Relaxed surfaces of Ti6CoN4 (Cmcm)

Miller indices refer to the conventional cell with roughly a = 3.0 Å, b = 10.0 Å, c = 15.7 Å. A slab's termination, or an adsorbate's site, needn't be the most stable one. Unless it was free, the lattice is the bulk crystal's, which may come from another functional.

A (130) slab (10 Co, 40 N and 60 Ti atoms, net moment 2.5 μB), relaxed in r2SCAN:
110
Lattice="6.7709 0 0 0 15.7614 0 0 0 25.9626" pbc="T T F"
Co 1.13 11.821 7.409
Ti 3.604 11.821 7.574
Ti 6.081 10.245 7.75
Ti 6.081 13.397 7.75
N 4.077 9.792 7.848
N 4.077 13.85 7.848
Ti 2.128 9.159 8.249
Ti 2.128 14.483 8.249
N 0.08 8.485 8.279
N 0.08 15.157 8.279
Ti 4.818 7.913 8.643
Ti 4.818 15.729 8.643
N 2.755 0.611 8.686
N 2.755 7.269 8.686
Ti 0.672 1.187 9.005
N 5.487 1.945 9.035
N 5.487 5.936 9.035
Ti 0.672 6.693 9.005
Ti 3.474 2.359 9.333
Ti 3.474 5.522 9.333
Ti 5.991 3.94 9.455
Co 6.02 11.821 9.48
Co 1.569 3.94 9.619
Ti 1.632 11.821 9.682
Ti 4.124 10.345 9.953
Ti 4.124 13.297 9.953
N 2.102 9.79 10.135
N 2.102 13.852 10.135
Ti 0.079 9.174 10.389
Ti 0.079 14.468 10.389
N 4.833 8.51 10.571
N 4.833 15.132 10.571
Ti 2.804 7.89 10.774
Ti 2.804 15.752 10.774
N 0.755 0.624 10.936
N 0.755 7.256 10.936
Ti 5.484 1.271 11.141
Ti 5.484 6.61 11.141
N 3.494 1.922 11.33
N 3.494 5.959 11.33
Ti 1.486 2.451 11.563
Ti 1.486 5.43 11.563
Ti 3.978 3.94 11.737
Co 6.354 3.94 11.812
Co 3.998 11.821 11.883
Ti 6.379 11.821 11.936
Ti 2.094 10.305 12.154
Ti 2.094 13.337 12.154
N 0.095 9.808 12.389
N 0.095 13.835 12.389
Ti 4.874 9.15 12.61
Ti 4.874 14.492 12.61
N 2.831 8.516 12.802
N 2.831 15.126 12.802
Ti 0.797 0 12.981
Ti 0.797 7.881 12.981
N 5.533 0.635 13.16
N 5.533 7.245 13.16
Ti 3.49 1.27 13.353
Ti 3.49 6.611 13.353
N 1.498 1.927 13.574
N 1.498 5.954 13.574
Ti 6.27 2.424 13.808
Ti 6.27 5.456 13.808
Ti 1.985 3.94 14.027
Co 4.366 3.94 14.079
Co 2.01 11.821 14.151
Ti 4.386 11.821 14.225
Ti 0.107 10.332 14.4
Ti 0.107 13.31 14.4
N 4.87 9.802 14.633
N 4.87 13.84 14.633
Ti 2.88 9.152 14.821
Ti 2.88 14.49 14.821
N 0.838 8.505 15.027
N 0.838 15.137 15.027
Ti 5.56 0.01 15.188
Ti 5.56 7.871 15.188
N 3.531 0.629 15.392
N 3.531 7.251 15.392
Ti 1.514 1.293 15.574
Ti 1.514 6.588 15.574
N 6.262 1.91 15.827
N 6.262 5.971 15.827
Ti 4.24 2.465 16.01
Ti 4.24 5.416 16.01
Ti 6.732 3.94 16.28
Co 0.024 11.821 16.344
Co 2.344 3.94 16.482
Ti 2.373 11.821 16.508
Ti 4.89 10.24 16.63
Ti 4.89 13.402 16.63
N 2.877 9.826 16.928
N 2.877 13.816 16.928
Ti 0.921 9.068 16.958
Ti 0.921 14.574 16.958
Ti 3.546 0.032 17.32
Ti 3.546 7.849 17.32
N 5.609 8.492 17.277
N 5.609 15.15 17.277
N 1.513 0.604 17.684
Ti 6.236 1.278 17.713
Ti 6.236 6.602 17.713
N 1.513 7.277 17.684
N 4.286 1.912 18.114
N 4.286 5.969 18.114
Ti 2.283 2.365 18.213
Ti 2.283 5.516 18.213
Ti 4.76 3.94 18.388
Co 0.463 3.94 18.554

A (130) slab (10 Co, 40 N and 60 Ti atoms, net moment 1.8 μB), relaxed in r2SCAN with the first 38 atoms held:
110
Lattice="6.7709 0 0 0 15.7614 0 0 0 25.7095" pbc="T T F"
N 0.752 0.63 10.989
N 0.752 7.251 10.989
Ti 5.478 1.264 11.177
Ti 5.478 6.617 11.177
N 3.487 1.912 11.414
N 3.487 5.968 11.414
Ti 1.48 2.424 11.636
Ti 1.48 5.457 11.636
Ti 3.958 3.94 11.833
Co 6.338 3.94 11.941
Co 4.018 11.821 11.885
Ti 6.397 11.821 11.994
Ti 2.105 10.304 12.191
Ti 2.105 13.338 12.191
N 0.097 9.793 12.412
N 0.097 13.849 12.412
Ti 4.877 9.145 12.649
Ti 4.877 14.497 12.649
N 2.832 8.511 12.837
N 2.832 15.131 12.837
Ti 0.797 0 13.034
Ti 0.797 7.881 13.034
N 5.532 0.63 13.231
N 5.532 7.251 13.231
Ti 3.487 1.264 13.419
Ti 3.487 6.617 13.419
N 1.496 1.912 13.655
N 1.496 5.968 13.655
Ti 6.259 2.424 13.877
Ti 6.259 5.457 13.877
Ti 1.967 3.94 14.074
Co 2.026 11.821 14.126
Co 4.346 3.94 14.183
Ti 4.405 11.821 14.235
Ti 0.113 10.304 14.432
Ti 0.113 13.338 14.432
N 4.877 9.793 14.654
N 4.877 13.849 14.654
Co 4.098 3.94 7.531
Co 1.219 11.821 7.521
Ti 1.824 3.94 7.576
Ti 3.566 11.821 7.563
Ti 6.09 10.253 7.806
Ti 6.09 13.389 7.806
N 4.082 9.804 7.876
N 4.082 13.839 7.876
N 0.082 8.492 8.314
Ti 2.137 9.174 8.286
Ti 2.137 14.468 8.286
N 0.082 15.15 8.314
N 2.77 0.575 8.745
N 2.77 7.306 8.745
Ti 4.821 7.931 8.679
Ti 4.821 15.711 8.679
Ti 0.666 1.184 9.037
Ti 0.666 6.697 9.037
N 5.503 1.893 9.121
N 5.503 5.988 9.121
Ti 3.489 2.354 9.331
Ti 3.489 5.527 9.331
Ti 5.956 3.94 9.498
Co 6.002 11.821 9.559
Co 1.472 3.94 9.684
Ti 1.627 11.821 9.73
Ti 4.118 10.342 9.984
Ti 4.118 13.3 9.984
N 2.106 9.786 10.174
N 2.106 13.856 10.174
Ti 0.087 9.167 10.428
Ti 0.087 14.475 10.428
N 4.834 8.514 10.611
N 4.834 15.128 10.611
Ti 2.806 0.001 10.826
Ti 2.806 7.88 10.826
Ti 2.884 9.152 14.845
Ti 2.884 14.49 14.845
N 0.842 8.502 15.075
N 0.842 15.14 15.075
Ti 5.564 0.015 15.251
Ti 5.564 7.866 15.251
N 3.536 0.625 15.45
N 3.536 7.256 15.45
Ti 1.511 1.295 15.653
Ti 1.511 6.586 15.653
N 6.273 1.931 15.928
N 6.273 5.95 15.928
Ti 4.256 2.426 16.126
Ti 4.256 5.455 16.126
Ti 0.034 3.94 16.292
Co 0.03 11.821 16.345
Co 2.386 3.94 16.504
Ti 2.371 11.821 16.497
Ti 4.902 10.28 16.635
Ti 4.902 13.362 16.635
Ti 0.938 9.093 16.998
N 2.877 9.873 16.965
N 2.877 13.769 16.965
Ti 0.938 14.549 16.998
N 5.621 8.543 17.306
N 5.621 15.099 17.306
Ti 3.513 7.927 17.353
Ti 3.513 15.716 17.353
N 1.52 0.606 17.776
Ti 6.185 1.142 17.775
Ti 6.185 6.739 17.775
N 1.52 7.274 17.776
N 4.269 1.71 18.117
N 4.269 6.171 18.117
Ti 2.442 2.348 18.252
Ti 2.442 5.533 18.252
